Relaxed structures: I4/mcm Ta5Si3(110) on Fm-3m Cu(110)

1 cell of Ta5Si3(110) on 4 of Cu(110), with [001] along [1-10]; the film is strained by +1.6% and −0.6% in the plane and −0.1% along its normal. The learned potential PET-MAD placed the film on the substrate, for up to three pairs of terminations. DFT then relaxed up to 6 Å on each side of the interface, with the rest of the substrate held and the rest of the film rigid, and the same atoms of each slab alone.

The strained slab of I4/mcm Ta5Si3(110) alone (12 Si and 20 Ta atoms), relaxed in r2SCAN+rVV10:
32
Lattice="-5.0479 0 0 -2.5239 -7.1388 0 0 0 25.92" pbc="T T F"
Si -1.269 -3.57 6.516
Ta -3.793 -4.995 6.565
Ta -3.791 -2.145 6.564
Ta -6.33 -6.114 7.519
Ta -1.254 -1.026 7.519
Si -3.794 -5.913 8.934
Ta -5.054 -3.567 8.937
Ta -2.531 -3.573 8.937
Si -3.791 -1.227 8.933
Ta -6.32 -6.091 10.342
Ta -1.265 -1.049 10.342
Si -1.269 -3.57 11.254
Ta -3.783 -5.042 11.435
Ta -3.802 -2.097 11.435
Si -2.531 -0.001 12.429
Si -0.007 -0.001 12.429
Ta -6.316 -5.033 13.436
Ta -1.27 -2.107 13.437
Si -3.793 -3.57 13.618
Ta -3.791 -6.101 14.493
Ta -3.792 -1.039 14.494
Si -6.318 -5.926 15.93
Ta -5.052 -3.57 15.938
Ta -2.531 -3.57 15.937
Si -1.271 -1.214 15.928
Ta -3.787 -6.083 17.328
Ta -3.786 -1.06 17.33
Ta -6.309 -5.032 18.383
Si -3.787 -3.572 18.358
Ta -1.26 -2.105 18.381
Si -2.525 -7.138 19.405
Si -2.526 -0.002 19.405

The interface (40 Cu, 12 Si and 20 Ta atoms), relaxed in r2SCAN+rVV10:
72
Lattice="-5.0479 0 0 -2.5239 -7.1388 0 0 0 38.4" pbc="T T F"
Cu -6.306 -5.356 6.593
Cu -3.782 -5.356 6.593
Cu -3.782 -1.787 6.593
Cu -1.258 -1.787 6.593
Cu -5.044 -3.571 7.728
Cu -2.52 -3.571 7.728
Cu -5.044 -0.002 7.728
Cu -2.52 -0.002 7.728
Cu -6.305 -5.354 9.026
Cu -3.781 -5.354 9.026
Cu -3.781 -1.784 9.026
Cu -1.257 -1.784 9.026
Cu -5.046 -3.57 10.261
Cu -2.523 -3.57 10.261
Cu -5.046 0 10.261
Cu -2.523 0 10.261
Cu -6.31 -5.354 11.499
Cu -3.786 -5.354 11.499
Cu -3.786 -1.785 11.499
Cu -1.262 -1.785 11.499
Cu -7.568 -7.136 12.76
Cu -5.048 -7.137 12.76
Cu -5.05 -3.575 12.787
Cu -2.525 -3.575 12.784
Cu -6.311 -5.337 14.035
Cu -3.787 -1.814 14.034
Cu -1.262 -1.818 14.034
Cu -3.785 -5.328 14.052
Cu -5.049 -7.099 15.203
Cu -2.526 -7.101 15.204
Cu -5.062 -3.652 15.365
Cu -2.503 -3.653 15.364
Cu -1.256 -1.904 16.47
Cu -3.781 -1.841 16.491
Cu -3.782 -5.201 16.712
Cu -2.41 -0.114 17.528
Cu -0.094 -0.113 17.535
Cu -6.297 -5.154 17.671
Cu -5.046 -3.059 18.259
Cu -2.51 -3.06 18.255
Ta -3.786 -5.526 19.35
Ta -3.771 -0.254 19.53
Si -3.778 -2.878 20.225
Ta -6.297 -4.355 20.427
Ta -1.256 -1.397 20.353
Si -5.011 -6.413 21.481
Si -2.54 -6.415 21.474
Ta -3.765 -4.311 22.414
Ta -3.782 -1.38 22.409
Si -1.248 -2.84 22.591
Ta -6.301 -5.374 23.515
Ta -1.245 -0.317 23.517
Si -3.774 -5.192 24.937
Ta -5.035 -2.846 24.937
Ta -2.514 -2.846 24.937
Si -3.776 -0.501 24.936
Ta -6.298 -5.384 26.374
Ta -1.251 -0.309 26.372
Si -1.25 -2.846 27.257
Ta -3.773 -4.323 27.43
Ta -3.775 -1.367 27.428
Si -5.038 -6.416 28.483
Si -2.515 -6.415 28.483
Ta -6.299 -4.298 29.378
Ta -1.252 -1.393 29.377
Si -3.781 -2.842 29.576
Ta -3.773 -5.362 30.609
Ta -3.773 -0.324 30.614
Ta -5.042 -2.845 31.796
Ta -2.508 -2.847 31.792
Si -6.3 -5.151 31.916
Si -1.254 -0.54 31.918

The strained slab of I4/mcm Ta5Si3(110) alone (12 Si and 20 Ta atoms), relaxed in r2SCAN+rVV10:
32
Lattice="-5.0479 0 0 -2.5239 -7.1388 0 0 0 25.6" pbc="T T F"
Ta -3.777 -5.614 6.57
Ta -3.768 -0.133 6.57
Si -3.772 -2.873 7.134
Ta -6.291 -4.392 7.562
Ta -1.254 -1.355 7.562
Si -5.035 -6.443 8.611
Si -2.511 -6.442 8.604
Ta -3.761 -4.323 9.47
Ta -3.786 -1.423 9.469
Si -1.25 -2.873 9.703
Ta -6.299 -5.405 10.619
Ta -1.248 -0.341 10.619
Si -3.772 -5.219 12.037
Ta -5.034 -2.872 12.037
Ta -2.513 -2.873 12.037
Si -3.774 -0.527 12.036
Ta -6.296 -5.411 13.473
Ta -1.25 -0.335 13.472
Si -1.249 -2.873 14.357
Ta -3.772 -4.35 14.53
Ta -3.773 -1.393 14.528
Si -5.037 -6.442 15.583
Si -2.514 -6.442 15.583
Ta -6.297 -4.324 16.478
Ta -1.25 -1.419 16.477
Si -3.78 -2.869 16.676
Ta -3.772 -5.389 17.709
Ta -3.772 -0.351 17.714
Ta -5.04 -2.872 18.896
Ta -2.507 -2.873 18.892
Si -6.299 -5.178 19.016
Si -1.252 -0.566 19.018

The interface (40 Cu, 12 Si and 20 Ta atoms), relaxed in r2SCAN+rVV10:
72
Lattice="-5.0479 0 0 -2.5239 -7.1388 0 0 0 38.4" pbc="T T F"
Cu -6.306 -5.356 6.577
Cu -3.782 -5.356 6.577
Cu -3.782 -1.787 6.577
Cu -1.258 -1.787 6.577
Cu -5.044 -3.571 7.712
Cu -2.52 -3.571 7.712
Cu -5.044 -0.002 7.712
Cu -2.52 -0.002 7.712
Cu -6.305 -5.354 9.009
Cu -3.781 -5.354 9.009
Cu -3.781 -1.784 9.009
Cu -1.257 -1.784 9.009
Cu -5.046 -3.57 10.244
Cu -2.523 -3.57 10.244
Cu -5.046 0 10.244
Cu -2.523 0 10.244
Cu -6.31 -5.354 11.483
Cu -3.786 -5.354 11.483
Cu -3.786 -1.785 11.483
Cu -1.262 -1.785 11.483
Cu -5.047 -3.559 12.731
Cu -5.045 -0.011 12.731
Cu -5.047 -7.137 12.778
Cu -2.521 -3.572 12.777
Cu -6.306 -5.354 14.021
Cu -3.782 -5.355 14.019
Cu -3.766 -1.784 14.031
Cu -1.273 -1.786 14.031
Cu -5.043 -3.541 15.197
Cu -5.039 -0.028 15.197
Cu -2.521 -3.538 15.366
Cu -2.515 -0.031 15.366
Cu -3.774 -5.36 16.481
Cu -6.298 -5.348 16.487
Cu -3.768 -1.782 16.63
Cu -1.248 -1.788 16.626
Cu -2.506 -7.069 17.597
Cu -5.023 -3.64 17.598
Cu -2.498 -3.322 18.267
Cu -2.507 -0.251 18.269
Si -6.286 -5.356 18.959
Si -3.762 -5.357 18.959
Ta -5.011 -3.235 20.103
Ta -5.037 -0.342 20.101
Si -2.499 -1.788 20.192
Ta -5.017 -6.362 21.085
Ta -2.508 -4.352 21.085
Si -2.497 -6.566 22.549
Si -5.026 -4.149 22.55
Ta -3.765 -1.792 22.547
Ta -1.234 -1.784 22.548
Ta -5.019 -6.401 23.971
Ta -2.505 -4.315 23.971
Si -2.499 -1.788 24.858
Ta -5.022 -3.25 25.04
Ta -5.025 -0.327 25.039
Si -6.285 -5.358 26.047
Si -3.762 -5.358 26.047
Ta -2.498 -3.251 27.054
Ta -2.501 -0.326 27.055
Si -5.029 -1.787 27.237
Ta -2.5 -6.396 28.134
Ta -5.023 -4.318 28.134
Si -5.03 -6.582 29.535
Si -2.503 -4.133 29.535
Ta -3.762 -1.789 29.562
Ta -1.239 -1.789 29.564
Ta -2.497 -6.387 30.962
Ta -5.024 -4.329 30.964
Ta -2.501 -3.192 31.904
Ta -2.5 -0.378 31.902
Si -5.02 -1.791 31.967

The strained slab of I4/mcm Ta5Si3(110) alone (12 Si and 20 Ta atoms), relaxed in r2SCAN+rVV10:
32
Lattice="-5.0479 0 0 -2.5239 -7.1388 0 0 0 25.92" pbc="T T F"
Si -6.279 -5.359 6.508
Si -3.754 -5.36 6.496
Ta -5.01 -3.268 7.544
Ta -5.024 -0.312 7.544
Si -2.492 -1.79 7.576
Ta -5.009 -6.423 8.553
Ta -2.5 -4.296 8.554
Si -2.494 -6.558 9.972
Si -5.016 -4.162 9.972
Ta -3.761 -1.79 9.989
Ta -1.225 -1.791 9.989
Ta -5.014 -6.4 11.427
Ta -2.496 -4.319 11.427
Si -2.493 -1.79 12.299
Ta -5.015 -3.252 12.481
Ta -5.019 -0.329 12.48
Si -6.279 -5.36 13.488
Si -3.755 -5.36 13.488
Ta -2.492 -3.253 14.495
Ta -2.494 -0.327 14.496
Si -5.022 -1.788 14.678
Ta -2.494 -6.398 15.575
Ta -5.017 -4.319 15.575
Si -5.023 -6.584 16.976
Si -2.497 -4.135 16.977
Ta -3.756 -1.791 17.003
Ta -1.232 -1.791 17.005
Ta -2.491 -6.389 18.404
Ta -5.018 -4.331 18.405
Ta -2.495 -3.194 19.345
Ta -2.493 -0.379 19.343
Si -5.013 -1.793 19.408
